Relaxed structures: amorphous Fe55B20Zr18Ta7

A learned potential made each cell by melting and quenching, and DFT then relaxed it at 0 K.

A cell of the glass, with its volume free (B19Fe54Ta7Zr18), relaxed in r2SCAN:
98
Lattice="10.831 0 0 0 10.831 0 0 0 10.831" pbc="T T T"
Fe 0.058 1.322 0.046
B 2.356 4.635 0.097
Fe 4.321 5.178 0.101
Zr 9.066 10.118 0.079
Fe 3.839 0.777 0.246
Fe 6.341 3.961 0.161
Fe 6.399 6.45 0.177
Zr 6.401 1.341 0.368
Zr 2.821 7.447 0.404
Zr 5.847 9.121 0.726
Fe 8.604 7.479 0.791
Fe 0.955 3.295 1.002
B 3.472 9.771 1.082
Ta 3.666 3.018 1.624
B 0.197 10.692 1.728
Ta 7.971 5.14 1.84
Fe 1.83 1.121 1.955
Fe 2.004 5.253 2.117
Zr 0.118 8.163 2.11
B 7.093 7.375 2.179
Zr 9.45 1.874 2.296
Fe 6.921 2.958 2.375
Fe 10.492 4.821 2.369
Zr 5.039 6.074 2.393
B 3.941 8.729 2.389
Fe 2.099 9.675 2.63
Fe 4.32 0.127 2.711
Fe 6.866 0.29 2.767
Fe 8.18 9.005 2.769
Fe 9.169 6.768 3.25
Fe 0.973 2.791 3.448
B 3.066 1.87 3.554
Ta 2.679 7.159 3.641
Fe 5.73 8.69 3.552
Fe 5.178 2.149 3.692
Fe 0.22 10.826 3.828
B 2.177 0.521 4.109
Fe 6.094 4.303 4.111
Fe 0.539 6.026 4.336
Fe 7.141 6.907 4.309
Fe 8.728 10.786 4.302
B 1.2 8.855 4.358
Zr 3.166 4.147 4.506
B 9.985 1.698 4.602
B 7.323 9.263 4.694
Ta 7.559 2.117 4.907
Zr 9.643 4.11 4.851
Fe 4.952 6.395 4.881
Fe 5.938 0.08 4.952
Zr 3.637 9.383 5.06
Zr 9.769 8.796 5.437
Fe 3.677 1.22 5.485
Fe 8.945 6.422 5.715
B 5.048 4.631 6.027
Fe 7.12 4.88 6.021
Fe 1.388 10.315 5.989
Zr 1.083 2.131 6.141
Fe 1.328 7.614 6.086
Fe 5.46 2.622 6.314
B 10.763 6.036 6.432
Fe 9.403 1.159 6.507
Fe 7.661 10.406 6.496
Fe 1.428 4.767 6.625
Ta 3.489 6.275 6.677
Zr 6.099 8.267 6.726
Fe 5.052 0.064 7.226
B 6.947 1.309 7.267
Fe 3.438 3.509 7.321
Fe 7.928 3.183 7.536
Fe 7.647 6.345 7.741
B 9.976 2.639 7.937
Fe 9.855 4.755 7.921
Fe 9.727 7.281 7.869
Fe 0.471 9.389 8.001
Zr 2.903 8.653 8.155
Fe 9.015 9.545 8.241
Fe 1.033 6.507 8.293
Zr 2.818 0.9 8.453
Zr 5.708 4.765 8.492
Fe 0.062 0.861 8.566
Fe 8.538 1.117 8.749
Fe 5.607 1.971 8.732
Fe 6.816 10.454 8.868
Ta 1.191 3.442 9.046
Fe 2.997 5.463 9.043
B 5.192 9.238 8.976
Fe 4.802 7.224 9.3
Fe 7.154 8.109 9.328
B 4.965 0.039 9.542
B 9.072 7.771 9.706
Fe 3.764 3.101 9.849
Fe 8.231 5.627 9.795
Fe 0.17 8.134 10
B 3.754 9.712 10.159
Zr 9.067 3.187 10.303
B 2.123 1.84 10.749
Zr 0.027 5.714 10.719
Ta 1.459 10.109 10.695

A cell of the glass, with its volume free (B21Fe56Ta7Zr18), relaxed in r2SCAN:
102
Lattice="10.9297 0 0 0 10.9297 0 0 0 10.9297" pbc="T T T"
Fe 5.154 2.446 0.156
Ta 8.571 4.502 0.227
B 4.902 0.404 0.296
Fe 2.913 9.973 0.329
Zr 7.381 0.876 0.53
Fe 10.225 2.472 0.806
Fe 0.538 10.654 1.189
Fe 6.634 3.612 1.437
Fe 7.063 8.633 1.363
Zr 0.71 8.004 1.49
Fe 6.485 5.939 1.616
B 9.661 0.849 1.766
Zr 3.282 1.511 1.85
Fe 10.757 5.246 1.753
Fe 1.468 3.537 1.888
Zr 4.128 7.528 1.873
Fe 9.241 9.858 1.94
Ta 8.801 6.84 1.992
Fe 5.18 10.175 2.041
Ta 4.226 4.395 2.106
B 7.266 10.296 2.556
Fe 0.486 1.504 2.659
Zr 8.956 3.243 2.84
Ta 2.452 9.959 2.894
Fe 1.893 5.84 2.954
Zr 6.113 1.724 3.305
Fe 6.393 7.567 3.5
Fe 8.57 0.564 3.64
B 2.643 3.914 3.721
Fe 8.477 8.673 3.801
B 4.232 0.06 3.854
Fe 10.735 6.93 3.995
Zr 6.364 4.78 4.276
Fe 2.02 7.949 4.286
Fe 4.372 8.763 4.278
B 10.378 1.758 4.373
Fe 6.396 9.918 4.356
Fe 3.733 5.959 4.466
Zr 10.87 10.134 4.489
Fe 4.331 3.112 4.64
Zr 2.073 1.597 4.72
Zr 0.236 4.237 4.716
Fe 8.733 5.796 4.761
B 7.004 0.696 5.374
B 9.648 8.196 5.361
Fe 2.934 10.124 5.556
Fe 4.92 0.561 5.67
Zr 8.55 2.559 5.706
Fe 5.472 6.995 5.7
Fe 2.662 4.191 5.838
B 3.458 7.699 5.841
B 0.391 7.956 5.75
B 10.802 1.364 5.947
Fe 8.41 10.169 5.892
Fe 1.626 6.274 6.035
Fe 7.688 7.818 6.001
Fe 5.948 2.564 6.368
B 9.468 4.608 6.647
Fe 9.949 6.558 6.659
Fe 4.892 4.655 6.791
Fe 1.186 0.109 6.948
Fe 7.439 5.295 7.014
Fe 1.933 8.632 6.998
Zr 5.285 9.382 7.007
Fe 10.21 8.956 7.246
Ta 3.516 1.937 7.279
Fe 7.372 0.897 7.402
Fe 0.854 2.602 7.358
B 0.126 4.767 7.414
Fe 9.936 0.582 7.719
Fe 3.647 6.605 7.694
B 8.249 7.179 7.919
Fe 6.175 7.199 7.983
Fe 9.469 3.043 8.131
Fe 2.204 4.545 8.064
Fe 3.123 10.282 8.354
Ta 0.819 6.811 8.492
B 1.702 1.06 8.655
B 5.372 5.436 8.673
Fe 9.275 5.453 8.67
Zr 8.035 9.647 8.74
Fe 5.554 0.832 8.878
Zr 6.91 3.329 9.01
Fe 4.237 3.669 8.952
B 9.537 7.626 9.018
B 8.392 1.257 9.117
B 2.219 2.64 9.102
Fe 2.997 8.165 9.499
Zr 0.66 9.728 9.479
B 4.818 6.789 9.648
Fe 3.454 1.103 9.921
Zr 0.33 4.028 9.95
B 9.032 2.448 10.125
Ta 7.41 6.852 10.132
Zr 5.311 9.169 10.198
Fe 9.73 0.383 10.488
Fe 10.306 6.576 10.639
Fe 5.299 4.993 10.721
Fe 1.266 1.516 10.782
Zr 2.572 5.934 10.804
Fe 2.963 3.471 10.866
Fe 9.286 8.785 10.911

A cell of the glass, with its volume free (B19Fe54Ta7Zr18), relaxed in r2SCAN:
98
Lattice="10.8092 0 0 0 10.8092 0 0 0 10.8092" pbc="T T T"
Zr 3.007 10.38 0.058
Fe 10.182 7.042 0.239
Zr 7.583 8.188 0.338
Zr 3.41 3.183 0.359
Fe 9.46 2.693 0.547
Zr 1.838 5.885 0.463
Fe 6.602 3.058 0.884
Ta 8.106 5.187 0.914
Ta 7.999 0.536 0.979
Fe 5.185 1.103 0.991
Zr 4.429 7.564 0.981
Fe 0.999 2.052 1.078
Fe 5.283 5.039 1.086
Fe 1.699 8.473 1.521
Ta 10.159 9.337 1.648
B 1.178 0.072 1.8
B 10.331 0.864 1.762
Fe 10.325 4.734 1.935
Fe 5.78 9.803 1.991
B 0.389 6.781 2.129
B 3.473 5.057 2.203
Fe 2.898 1.237 2.286
B 10.197 2.552 2.498
Fe 6.639 6.867 2.518
Fe 9.106 7.169 2.56
Fe 8.139 3.062 2.681
B 6.533 4.714 2.756
Fe 3.571 9.691 2.895
B 4.703 0.672 3.004
B 4.78 5.848 2.977
Fe 7.796 9.422 3.039
Ta 4.816 3.126 3.13
Fe 6.741 1.093 3.243
Zr 1.714 3.752 3.173
Ta 2.497 6.934 3.432
B 0.361 7.926 3.379
Fe 9.191 0.728 3.47
Fe 0.719 1.49 3.608
Fe 8.234 5.334 3.737
Fe 4.962 7.912 3.861
Fe 10.695 5.993 4.054
Zr 1.222 10.024 4.125
Fe 9.751 8.857 4.464
Fe 3.362 1.339 4.636
Fe 3.497 4.984 4.605
Zr 9.831 3.468 4.836
Fe 6.727 3.656 4.771
Fe 5.736 5.79 4.811
Zr 7.654 7.648 5.016
Ta 5.534 10.366 4.983
B 5.574 1.926 5.249
B 10.036 1.026 5.339
Fe 7.804 1.7 5.26
Fe 3.311 8.866 5.345
Fe 8.197 10.326 5.505
Fe 0.913 7.701 5.631
B 7.658 5.368 5.746
Fe 1.274 5.138 5.861
Fe 9.637 6.116 6.157
Fe 5.541 8.19 6.367
Zr 1.346 2.098 6.544
Fe 2.284 10.566 6.458
Zr 4.616 3.735 6.715
Fe 4.166 1.19 6.809
Zr 3.441 6.695 6.825
Fe 7.944 3.829 6.91
Zr 10.352 9.999 7.088
Fe 9.278 1.785 7.155
Fe 6.225 6.095 7.238
B 1.989 8.658 7.273
Zr 6.609 1.293 7.595
Fe 10.217 4.258 7.596
Zr 7.465 9.079 7.873
Ta 4.179 9.609 7.953
B 2.794 0.692 8.293
B 6.613 4.304 8.286
B 3.301 2.415 8.357
Zr 0.395 7.155 8.378
Zr 1.941 4.398 8.554
Zr 8.407 6.156 8.658
Fe 1.423 9.975 8.812
Fe 5.438 7.712 9.05
Fe 10.495 2.425 9.146
Fe 8.652 0.672 9.309
Fe 4.584 1.132 9.306
Fe 8.081 3.215 9.429
Fe 4.071 5.732 9.435
Fe 2.766 7.835 9.4
Fe 1.788 1.748 9.638
Fe 5.446 3.334 9.579
Fe 9.602 9.198 9.692
Fe 6.279 5.582 9.933
Fe 6.076 10.215 10.031
B 6.546 1.546 10.122
Fe 10.22 4.834 10.057
B 0.815 8.772 10.408
Fe 0.009 0.232 10.552
B 0.905 3.578 10.616

A cell of the glass, with its volume free (B21Fe56Ta7Zr18), relaxed in r2SCAN:
102
Lattice="10.907 0 0 0 10.907 0 0 0 10.907" pbc="T T T"
Zr 3.278 5.709 0.19
Fe 8.675 3.868 0.444
Zr 6.837 5.778 0.387
Fe 5.22 3.443 0.571
Fe 4.232 1.157 0.675
Zr 0.48 4.388 0.881
B 0.948 8.975 0.922
B 4.43 9.88 0.902
Fe 2.322 10.533 0.923
Fe 0.667 6.912 1.027
Fe 10.71 10.806 1.121
Fe 1.677 1.986 1.17
Fe 3.051 8.285 1.176
B 9.305 5.866 1.415
B 5.711 0.083 1.662
Zr 9.478 8.408 1.712
Fe 7.944 10.839 1.683
Fe 6.313 8.881 1.787
Fe 3.286 3.743 1.992
Fe 7.055 2.222 2.358
Zr 9.857 2.225 2.611
Zr 4.773 6.574 2.598
Fe 7.49 6.867 2.638
Fe 5.95 4.261 2.746
Fe 8.379 4.62 2.886
Fe 1.466 8.242 2.922
Fe 2.147 5.846 3.026
B 9.667 10.617 2.966
Ta 4.501 1.897 3.093
Zr 1.278 0.3 3.346
Zr 3.964 9.811 3.325
Fe 1.465 3.389 3.483
Ta 10.562 5.924 3.481
Fe 6.367 0.229 3.575
B 8.326 0.786 3.829
Fe 8.11 9.463 3.814
Fe 10.461 8.618 4.317
Fe 6.063 8.459 4.368
Fe 8.528 7.241 4.609
Ta 3.9 4.227 4.714
Ta 7.378 2.946 4.777
B 4.877 0.427 4.932
B 8.752 5.098 4.948
B 1.055 7.24 4.879
B 9.337 1.779 4.95
Fe 10.295 3.735 5.013
Zr 3.504 7.358 5.048
Fe 9.892 10.775 4.984
Zr 6.419 5.885 5.245
Fe 1.591 9.331 5.297
Fe 2.935 1.472 5.383
Fe 0.514 1.605 5.477
B 1.768 3.252 5.506
Fe 1.578 5.309 5.604
B 9.035 8.937 5.843
Fe 5.185 2.077 5.932
Zr 7.197 10.733 6.038
B 7.499 8.16 6.334
B 1.628 0.056 6.391
Zr 10.167 6.551 6.545
Fe 5.44 8.106 6.735
Zr 3.994 10.134 6.835
Fe 9.336 2.03 6.91
Fe 3.929 5.799 7.011
Fe 1.77 7.63 6.996
Fe 5.565 4.061 7.081
Fe 0.502 3.518 7.17
Fe 3.013 3.488 7.183
Ta 8.326 4.267 7.19
Fe 6.962 2.07 7.54
Zr 10.256 10.577 7.583
Fe 2.014 1.244 7.948
B 6.938 8.898 7.866
Fe 8.892 8.524 8
Fe 1.706 9.639 8.193
B 0.18 8.039 8.347
Zr 6.533 6.476 8.424
Fe 3.762 7.7 8.527
B 10.892 1.984 8.639
Zr 1.551 5.595 8.569
Fe 7.334 10.888 8.651
Zr 4.609 1.853 8.85
B 5.524 8.955 8.857
Fe 8.703 2.244 9.144
Fe 10.263 3.978 9.15
Fe 4.294 4.575 9.1
Fe 6.539 3.694 9.348
Fe 1.682 3.028 9.505
B 8.254 4.622 9.464
Fe 3.558 10.107 9.713
Fe 0.884 0.378 9.891
Zr 9.652 6.526 9.868
Fe 1.787 8.043 9.999
Fe 10.605 9.099 10.064
Ta 7.577 8.671 10.235
B 2.667 1.288 10.286
Fe 9.016 10.837 10.345
Fe 5.863 10.434 10.487
Fe 4.978 8.006 10.704
Fe 10.379 2.054 10.807
B 3.277 2.973 10.83
Ta 7.05 1.679 10.902
